Relaxed structures: P6322 BaAl2O4(0001) on P-3m1 TiS2(0001)

3 cells of BaAl2O4(0001) on 7 of TiS2(0001), with [01-10] along [5-4-10]; the film is strained by +0.6% and +0.6% in the plane and −0.2% along its normal. The learned potential PET-MAD placed the film on the substrate, for up to three pairs of terminations. DFT then relaxed up to 6 Å on each side of the interface, with the rest of the substrate held and the rest of the film rigid, and the same atoms of each slab alone.

The interface (30 Al, 15 Ba, 60 O, 56 S and 28 Ti atoms), relaxed in r2SCAN+rVV10:
189
Lattice="-1.7061 8.8651 0 -6.8243 -5.9101 0 0 0 56" pbc="T T F"
S -6.826 -1.976 6.592
S -3.414 -1.976 6.592
S -5.12 0.979 6.592
S -1.708 0.979 6.592
S -6.826 3.934 6.592
S -3.414 3.934 6.592
S -1.708 6.889 6.592
Ti -5.123 -2.968 8.004
Ti -6.829 -0.013 8.004
Ti -3.417 -0.013 8.004
Ti -5.123 2.942 8.004
Ti -1.711 2.942 8.004
Ti -3.417 5.897 8.004
Ti -1.711 8.852 8.004
S -6.826 -3.945 9.408
S -5.12 -0.99 9.408
S -1.708 -0.99 9.408
S -6.826 1.965 9.408
S -3.414 1.965 9.408
S -5.12 4.92 9.408
S -1.708 4.92 9.408
S -6.824 -1.97 12.318
S -3.412 -1.97 12.318
S -5.118 0.985 12.318
S -1.706 0.985 12.318
S -6.824 3.94 12.318
S -3.412 3.94 12.318
S -1.706 6.895 12.318
Ti -5.118 -2.955 13.724
Ti -6.824 0 13.724
Ti -3.412 0 13.724
Ti 0 0 13.724
Ti -5.118 2.955 13.724
Ti -1.706 2.955 13.724
Ti -3.412 5.91 13.724
S -6.824 -3.94 15.131
S -5.118 -0.985 15.131
S -1.706 -0.985 15.131
S -6.824 1.97 15.131
S -3.412 1.97 15.131
S -5.118 4.925 15.131
S -1.706 4.925 15.131
S -6.824 -1.97 18.042
S -3.412 -1.97 18.042
S -5.118 0.985 18.042
S -1.706 0.985 18.042
S -6.824 3.94 18.042
S -3.412 3.94 18.042
S -1.706 6.895 18.042
Ti -5.118 -2.955 19.448
Ti -6.824 0 19.448
Ti -3.412 0 19.448
Ti 0 0 19.448
Ti -5.118 2.955 19.448
Ti -1.706 2.955 19.448
Ti -3.412 5.91 19.448
S -6.824 -3.94 20.855
S -5.118 -0.985 20.855
S -1.706 -0.985 20.855
S -6.824 1.97 20.855
S -3.412 1.97 20.855
S -5.118 4.925 20.855
S -1.706 4.925 20.855
S -3.41 3.946 23.722
S -6.812 -1.965 23.753
S -3.415 -1.955 23.754
S -5.121 0.982 23.753
S -1.681 0.961 23.803
S -6.859 3.941 23.804
S -1.691 6.936 23.804
Ti -5.1 2.965 25.134
Ti -1.715 2.97 25.133
Ti -3.409 5.899 25.135
Ti -6.822 -5.902 25.244
Ti -5.075 -2.926 25.179
Ti -6.82 -0.039 25.178
Ti -3.45 0.025 25.18
S -3.409 1.988 26.545
S -5.101 4.927 26.546
S -1.709 4.921 26.545
S -6.846 -3.887 26.611
S -5.113 -0.98 26.594
S -1.728 -1.027 26.612
S -6.765 1.974 26.61
Al -7.359 -2.98 29.107
Al -2.249 -1.92 29.106
Al -5.72 1.974 29.108
O -3.871 -2.381 29.313
O -6.946 -1.344 29.315
O -4.511 0.799 29.315
O -2.157 2.534 29.378
O -5.252 3.578 29.38
O -2.801 5.737 29.379
O -6.201 -4.122 29.583
O -1.838 -0.348 29.586
O -7.289 1.544 29.584
Al -2.868 1.025 29.855
Al -6.203 4.949 29.854
Al -1.138 5.875 29.855
Ba -6.815 -5.9 31.595
Ba -5.108 -0.975 31.556
O -2.947 1.075 31.597
Ba -3.402 3.95 31.598
O -6.124 4.993 31.596
O -1.142 5.784 31.596
Al -7.952 0 33.331
Al -2.842 1.001 33.331
Al -6.236 4.941 33.331
O -5.712 -2.718 33.81
O -3.296 -0.626 33.808
O -6.315 0.421 33.805
O -1.197 1.406 33.805
O -4.006 2.207 33.81
O -6.708 3.314 33.808
O -1.589 4.298 33.808
O -4.609 5.346 33.805
O -2.3 7.132 33.81
Al -7.383 -2.945 34.283
Al -2.264 -1.96 34.283
Al -5.676 1.98 34.283
Ba -6.814 -5.9 36.02
O -7.384 -2.946 36.021
O -2.265 -1.961 36.021
Ba -5.108 -0.975 36.02
O -5.677 1.979 36.021
Ba -3.402 3.95 36.02
Al -7.382 -2.945 37.759
Al -2.264 -1.96 37.759
Al -5.676 1.98 37.759
O -6.209 -4.157 38.233
O -3.899 -2.37 38.235
O -6.92 -1.323 38.233
O -1.802 -0.338 38.233
O -4.503 0.769 38.233
O -7.312 1.57 38.235
O -2.193 2.555 38.235
O -5.214 3.602 38.233
O -2.797 5.694 38.233
Al -4.539 -3.93 38.708
Al -7.951 0.01 38.708
Al -2.833 0.995 38.708
Ba -6.814 -5.9 40.446
O -4.541 -3.929 40.446
Ba -5.108 -0.975 40.446
O -7.953 0.011 40.446
O -2.835 0.996 40.446
Ba -3.402 3.95 40.446
Al -4.539 -3.93 42.185
Al -7.951 0.011 42.185
Al -2.833 0.995 42.185
O -5.712 -2.718 42.661
O -3.296 -0.626 42.659
O -6.315 0.421 42.656
O -1.197 1.406 42.656
O -4.006 2.207 42.661
O -6.708 3.314 42.659
O -1.589 4.298 42.659
O -4.609 5.346 42.656
O -2.3 7.132 42.661
Al -7.383 -2.945 43.134
Al -2.264 -1.96 43.134
Al -5.676 1.98 43.134
Ba -6.813 -5.899 44.871
O -7.385 -2.949 44.873
Ba -5.107 -0.974 44.871
O -5.678 1.976 44.873
Ba -3.401 3.951 44.871
O -3.972 6.901 44.873
Al -7.381 -2.945 46.612
Al -2.263 -1.96 46.612
Al -5.675 1.98 46.612
O -6.204 -4.159 47.087
O -3.904 -2.37 47.089
O -6.918 -1.317 47.083
O -1.8 -0.332 47.083
O -4.498 0.766 47.087
O -7.316 1.57 47.089
O -2.198 2.555 47.089
O -5.212 3.608 47.083
O -2.792 5.691 47.087
Al -4.537 -3.929 47.666
Al -7.949 0.011 47.666
Al -2.831 0.996 47.666
Ba -5.109 -0.978 49.126
Ba -8.521 2.962 49.126
Ba -3.402 3.947 49.126
O -7.946 0.01 49.394
O -2.828 0.995 49.394
O -6.24 4.935 49.394

The strained slab of P6322 BaAl2O4(0001) alone (30 Al, 15 Ba and 60 O atoms), relaxed in r2SCAN+rVV10:
105
Lattice="-1.7061 8.8651 0 -6.8243 -5.9101 0 0 0 33.6" pbc="T T F"
Al -7.373 -2.946 6.724
Al -5.667 1.98 6.722
Al -3.961 6.904 6.723
O -6.201 -4.137 6.911
O -3.871 -2.382 6.925
O -6.93 -1.336 6.928
O -1.812 -0.351 6.927
O -4.495 0.789 6.909
O -7.283 1.558 6.924
O -2.165 2.544 6.927
O -5.223 3.589 6.927
O -2.789 5.713 6.91
Al -7.945 0.01 7.346
Al -2.827 0.995 7.345
Al -6.239 4.934 7.345
O -4.542 -3.929 9.094
Ba -5.101 -0.973 9.089
O -7.956 0.012 9.094
O -2.84 0.994 9.094
Ba -8.514 2.966 9.089
Ba -3.397 3.952 9.089
Al -4.538 -3.928 10.832
Al -7.95 0.012 10.832
Al -2.832 0.997 10.832
O -5.71 -2.716 11.309
O -3.294 -0.625 11.307
O -6.314 0.423 11.305
O -1.195 1.408 11.305
O -4.004 2.209 11.309
O -6.706 3.315 11.307
O -1.588 4.3 11.307
O -4.608 5.348 11.305
O -2.298 7.134 11.309
Al -7.381 -2.943 11.782
Al -2.263 -1.958 11.782
Al -5.675 1.982 11.782
Ba -6.812 -5.898 13.52
O -7.382 -2.944 13.52
O -2.264 -1.959 13.52
Ba -5.106 -0.973 13.52
O -5.676 1.981 13.52
Ba -3.4 3.952 13.52
Al -7.381 -2.943 15.258
Al -2.263 -1.958 15.258
Al -5.675 1.982 15.258
O -6.208 -4.155 15.732
O -3.898 -2.368 15.734
O -6.919 -1.321 15.732
O -1.801 -0.336 15.732
O -4.501 0.77 15.732
O -7.31 1.572 15.734
O -2.192 2.557 15.734
O -5.213 3.604 15.732
O -2.795 5.695 15.732
Al -4.537 -3.928 16.208
Al -7.95 0.012 16.208
Al -2.831 0.997 16.208
Ba -6.812 -5.899 17.945
O -4.539 -3.928 17.946
Ba -5.106 -0.973 17.945
O -7.951 0.012 17.946
O -2.833 0.997 17.946
Ba -3.4 3.951 17.945
Al -4.538 -3.928 19.684
Al -7.95 0.012 19.684
Al -2.832 0.997 19.684
O -5.71 -2.716 20.16
O -3.294 -0.625 20.159
O -6.314 0.423 20.156
O -1.195 1.408 20.156
O -4.004 2.209 20.16
O -6.706 3.315 20.159
O -1.588 4.3 20.159
O -4.608 5.348 20.156
O -2.298 7.134 20.16
Al -7.381 -2.943 20.633
Al -2.263 -1.958 20.633
Al -5.675 1.982 20.633
Ba -6.811 -5.897 22.37
O -7.383 -2.948 22.372
Ba -5.105 -0.972 22.37
O -5.677 1.977 22.372
Ba -3.399 3.953 22.37
O -3.971 6.902 22.372
Al -7.38 -2.943 24.111
Al -2.261 -1.958 24.111
Al -5.674 1.982 24.111
O -6.202 -4.157 24.586
O -3.902 -2.368 24.588
O -6.916 -1.315 24.582
O -1.798 -0.33 24.582
O -4.496 0.768 24.586
O -7.314 1.572 24.588
O -2.196 2.557 24.588
O -5.21 3.61 24.582
O -2.79 5.693 24.586
Al -4.535 -3.928 25.165
Al -7.947 0.012 25.165
Al -2.829 0.997 25.165
Ba -6.813 -5.901 26.625
Ba -5.107 -0.976 26.625
Ba -3.401 3.949 26.625
O -7.944 0.012 26.893
O -2.826 0.997 26.893
O -6.238 4.937 26.893

The interface (30 Al, 15 Ba, 60 O, 56 S and 28 Ti atoms), relaxed in r2SCAN+rVV10:
189
Lattice="-1.7061 8.8651 0 -6.8243 -5.9101 0 0 0 57.6" pbc="T T F"
S -6.826 -1.976 7.291
S -3.414 -1.976 7.291
S -5.12 0.979 7.291
S -1.708 0.979 7.291
S -6.826 3.934 7.291
S -3.414 3.934 7.291
S -1.708 6.889 7.291
Ti -5.123 -2.968 8.702
Ti -6.829 -0.013 8.702
Ti -3.417 -0.013 8.702
Ti -5.123 2.942 8.702
Ti -1.711 2.942 8.702
Ti -3.417 5.897 8.702
Ti -1.711 8.852 8.702
S -6.826 -3.945 10.107
S -5.12 -0.99 10.107
S -1.708 -0.99 10.107
S -6.826 1.965 10.107
S -3.414 1.965 10.107
S -5.12 4.92 10.107
S -1.708 4.92 10.107
S -6.824 -1.97 13.017
S -3.412 -1.97 13.017
S -5.118 0.985 13.017
S -1.706 0.985 13.017
S -6.824 3.94 13.017
S -3.412 3.94 13.017
S -1.706 6.895 13.017
Ti -5.118 -2.955 14.423
Ti -6.824 0 14.423
Ti -3.412 0 14.423
Ti 0 0 14.423
Ti -5.118 2.955 14.423
Ti -1.706 2.955 14.423
Ti -3.412 5.91 14.423
S -6.824 -3.94 15.83
S -5.118 -0.985 15.83
S -1.706 -0.985 15.83
S -6.824 1.97 15.83
S -3.412 1.97 15.83
S -5.118 4.925 15.83
S -1.706 4.925 15.83
S -6.824 -1.97 18.741
S -3.412 -1.97 18.741
S -5.118 0.985 18.741
S -1.706 0.985 18.741
S -6.824 3.94 18.741
S -3.412 3.94 18.741
S -1.706 6.895 18.741
Ti -5.118 -2.955 20.147
Ti -6.824 0 20.147
Ti -3.412 0 20.147
Ti 0 0 20.147
Ti -5.118 2.955 20.147
Ti -1.706 2.955 20.147
Ti -3.412 5.91 20.147
S -6.824 -3.94 21.554
S -5.118 -0.985 21.554
S -1.706 -0.985 21.554
S -6.824 1.97 21.554
S -3.412 1.97 21.554
S -5.118 4.925 21.554
S -1.706 4.925 21.554
S -6.836 -1.965 24.485
S -3.451 -1.973 24.489
S -5.136 0.972 24.493
S -1.727 0.959 24.484
S -6.857 3.939 24.49
S -3.447 3.932 24.465
S -1.725 6.901 24.486
Ti -1.723 2.931 25.828
Ti -3.431 5.913 25.845
Ti -5.157 -2.971 25.906
Ti -6.839 0.011 25.894
Ti -3.429 -0.021 25.897
Ti -0.013 -0.011 25.931
Ti -5.166 2.948 25.874
S -6.866 -3.936 27.306
S -5.144 -0.991 27.329
S -1.733 -1.012 27.319
S -6.832 1.962 27.322
S -3.424 1.984 27.278
S -5.122 4.915 27.289
S -1.744 4.897 27.252
O -7.366 -2.816 30.17
O -3 -2.03 30.168
O -5.956 1.38 30.153
Ba -4.927 -3.896 30.31
Ba -3.369 0.607 30.314
Ba -1.281 5.67 30.371
Al -2.656 -2.159 31.875
Al -6.013 1.761 31.86
Al -0.883 2.8 31.859
O -2.581 2.548 32.262
O -5.383 3.344 32.298
O -3.296 5.375 32.315
O -6.721 -4.475 32.378
O -1.978 -0.619 32.404
O -7.681 1.572 32.402
O -4.294 -2.409 32.521
O -4.987 0.458 32.503
O -7.129 -1.58 32.561
Al -3.747 3.747 32.814
Al -5.465 -1.172 32.943
Al -0.344 -0.186 32.869
Ba -4.894 -4.141 34.617
O -0.337 -0.177 34.615
Ba -3.176 0.794 34.625
O -3.742 3.74 34.583
Ba -1.483 5.734 34.633
O -5.437 -1.152 34.655
Al -5.454 -1.171 36.359
Al -0.336 -0.186 36.359
Al -3.748 3.754 36.359
O -6.094 -2.732 36.831
O -3.783 -0.945 36.834
O -6.486 0.162 36.835
O -1.368 1.147 36.835
O -4.388 2.193 36.831
O -7.195 2.995 36.834
O -2.076 3.98 36.834
O -4.78 5.087 36.835
O -2.682 7.118 36.831
Al -2.61 -2.156 37.308
Al -6.022 1.784 37.308
Al -0.904 2.769 37.308
Ba -4.885 -4.126 39.046
O -2.609 -2.156 39.047
Ba -3.179 0.799 39.046
O -6.021 1.784 39.047
O -0.903 2.769 39.047
Ba -1.473 5.724 39.046
Al -2.61 -2.157 40.785
Al -6.022 1.783 40.785
Al -0.904 2.768 40.785
O -6.697 -4.476 41.258
O -4.281 -2.382 41.259
O -7.089 -1.582 41.26
O -1.971 -0.597 41.26
O -4.991 0.449 41.258
O -7.694 1.558 41.259
O -2.575 2.543 41.259
O -5.383 3.343 41.26
O -3.285 5.374 41.258
Al -5.454 -1.172 41.734
Al -0.336 -0.187 41.734
Al -3.748 3.753 41.734
Ba -4.885 -4.127 43.472
O -5.454 -1.17 43.472
O -0.336 -0.185 43.472
Ba -3.179 0.799 43.472
O -3.748 3.755 43.472
Ba -1.472 5.723 43.472
Al -5.454 -1.171 45.211
Al -0.336 -0.186 45.211
Al -3.748 3.754 45.211
O -6.094 -2.732 45.682
O -3.783 -0.945 45.685
O -6.486 0.162 45.686
O -1.368 1.147 45.686
O -4.388 2.193 45.682
O -7.195 2.995 45.685
O -2.076 3.98 45.685
O -4.78 5.087 45.686
O -2.682 7.118 45.682
Al -2.61 -2.156 46.159
Al -6.022 1.784 46.159
Al -0.904 2.769 46.159
Ba -4.884 -4.125 47.914
O -2.606 -2.157 47.896
Ba -3.178 0.8 47.914
O -6.018 1.783 47.896
O -0.9 2.768 47.896
Ba -1.472 5.725 47.914
Al -2.61 -2.156 49.643
Al -6.022 1.784 49.643
Al -0.903 2.769 49.643
O -6.719 -4.486 50.073
O -4.28 -2.359 50.068
O -7.069 -1.593 50.07
O -1.951 -0.608 50.07
O -5.013 0.44 50.073
O -7.692 1.581 50.068
O -2.574 2.566 50.068
O -5.363 3.332 50.07
O -3.307 5.365 50.073
Al -5.453 -1.171 50.284
Al -0.335 -0.186 50.284
Al -3.747 3.754 50.284

The strained slab of P6322 BaAl2O4(0001) alone (30 Al, 15 Ba and 60 O atoms), relaxed in r2SCAN+rVV10:
105
Lattice="-1.7061 8.8651 0 -6.8243 -5.9101 0 0 0 33.6" pbc="T T F"
O -7.395 -2.877 6.732
O -3.008 -1.994 6.734
O -5.967 1.358 6.733
Ba -4.93 -3.878 6.958
Ba -3.368 0.641 6.959
Ba -1.24 5.641 6.957
Al -2.649 -2.145 8.432
Al -6.012 1.747 8.431
Al -0.878 2.8 8.432
O -2.571 2.556 8.87
O -5.375 3.338 8.861
O -3.296 5.375 8.867
O -6.71 -4.465 8.982
O -1.97 -0.609 8.981
O -7.68 1.568 8.986
O -4.278 -2.404 9.117
O -7.111 -1.569 9.113
O -4.971 0.467 9.115
Al -3.749 3.756 9.4
Al -5.454 -1.168 9.536
Al -0.336 -0.183 9.459
Ba -4.894 -4.128 11.221
O -5.456 -1.167 11.246
O -0.339 -0.181 11.204
Ba -3.172 0.8 11.22
O -3.752 3.758 11.169
Ba -1.478 5.736 11.218
Al -5.457 -1.168 12.949
Al -0.339 -0.183 12.949
Al -3.751 3.757 12.949
O -6.098 -2.729 13.421
O -3.786 -0.942 13.424
O -6.489 0.166 13.425
O -1.371 1.151 13.425
O -4.391 2.196 13.421
O -7.198 2.998 13.424
O -2.08 3.983 13.424
O -4.783 5.091 13.425
O -2.685 7.121 13.421
Al -2.614 -2.153 13.898
Al -6.026 1.787 13.898
Al -0.907 2.772 13.898
Ba -4.888 -4.123 15.636
O -2.612 -2.152 15.636
Ba -3.182 0.802 15.636
O -6.024 1.788 15.636
O -0.906 2.772 15.636
Ba -1.476 5.727 15.636
Al -2.613 -2.154 17.375
Al -6.025 1.786 17.375
Al -0.907 2.772 17.375
O -6.7 -4.473 17.848
O -4.285 -2.379 17.849
O -4.994 0.452 17.848
O -7.697 1.561 17.849
O -2.579 2.546 17.849
O -3.288 5.377 17.848
O -7.092 -1.579 17.85
O -1.974 -0.594 17.85
O -5.386 3.347 17.85
Al -5.457 -1.168 18.324
Al -0.339 -0.183 18.324
Al -3.751 3.757 18.324
Ba -4.888 -4.123 20.062
O -5.457 -1.167 20.062
O -0.339 -0.182 20.062
Ba -3.182 0.802 20.062
O -3.751 3.758 20.062
Ba -1.476 5.727 20.062
Al -5.457 -1.168 21.8
Al -0.339 -0.183 21.8
Al -3.751 3.757 21.8
O -6.098 -2.729 22.272
O -3.786 -0.942 22.275
O -6.489 0.166 22.276
O -1.371 1.151 22.276
O -4.391 2.196 22.272
O -7.198 2.998 22.275
O -2.08 3.983 22.275
O -4.783 5.091 22.276
O -2.685 7.121 22.272
Al -2.614 -2.153 22.749
Al -6.026 1.787 22.749
Al -0.907 2.772 22.749
Ba -4.888 -4.122 24.504
O -2.609 -2.154 24.486
Ba -3.182 0.803 24.504
O -6.021 1.786 24.486
O -0.903 2.771 24.486
Ba -1.475 5.728 24.504
Al -2.613 -2.153 26.233
Al -6.025 1.787 26.233
Al -0.907 2.772 26.233
O -6.722 -4.482 26.663
O -4.283 -2.356 26.658
O -7.072 -1.59 26.66
O -1.954 -0.605 26.66
O -5.016 0.443 26.663
O -7.695 1.584 26.658
O -2.577 2.569 26.658
O -5.366 3.335 26.66
O -3.31 5.368 26.663
Al -5.456 -1.168 26.874
Al -0.338 -0.183 26.874
Al -3.75 3.757 26.874
